Relaxed point defects in Ta33Ni7Si8 (I422)

Each is one defect in a periodic cell, named by the atoms that it adds and removes. Nearby atoms may have rearranged, and its site needn't be the most stable one. Unless it was free, the lattice is the bulk crystal's, which may come from another functional.

One Ta vacancy (Ni7Si8Ta32), relaxed in r2SCAN:
47
Lattice="0 0 9.8809 6.2349 -6.2349 -4.9404 6.2349 6.2349 4.9404" pbc="T T T"
Ta 5.263 -4.137 -1.21
Ta 7.191 -2.08 -1.223
Si 3.086 -3.086 0
Ni 6.235 0 0
Ta 7.207 -4.137 1.21
Ta 5.278 -2.08 1.223
Ta 8.339 -0.952 1.248
Ta 2.004 -0.916 1.235
Ta 10.466 0.916 1.235
Ta 4.131 0.952 1.248
Si 3.131 -3.104 2.47
Ni 0 0 2.539
Ni 6.235 0 2.47
Si 9.339 3.104 2.47
Ta 5.319 -4.231 3.706
Ta 7.187 -2.104 3.693
Ta 4.155 -0.956 3.718
Ta 10.372 -0.972 3.73
Ta 2.098 0.972 3.73
Ta 8.315 0.956 3.718
Ta 5.283 2.104 3.693
Ta 7.151 4.231 3.706
Si 3.149 -3.149 4.94
Ni 0 0 4.94
Ni 6.235 0 4.94
Si 3.149 3.149 4.94
Ta 7.151 -4.231 6.175
Ta 5.283 -2.104 6.188
Ta 2.098 -0.972 6.151
Ta 8.315 -0.956 6.163
Ta 4.155 0.956 6.163
Ta 10.372 0.972 6.151
Ta 7.187 2.104 6.188
Ta 5.319 4.231 6.175
Ni 0 0 7.342
Si 9.339 -3.104 7.411
Ni 6.235 0 7.411
Si 3.131 3.104 7.411
Ta 4.131 -0.952 8.633
Ta 10.466 -0.916 8.646
Ta 2.004 0.916 8.646
Ta 8.339 0.952 8.633
Ta 5.278 2.08 8.658
Ta 7.207 4.137 8.67
Si 3.086 3.086 9.881
Ta 7.191 2.08 11.104
Ta 5.263 4.137 11.091
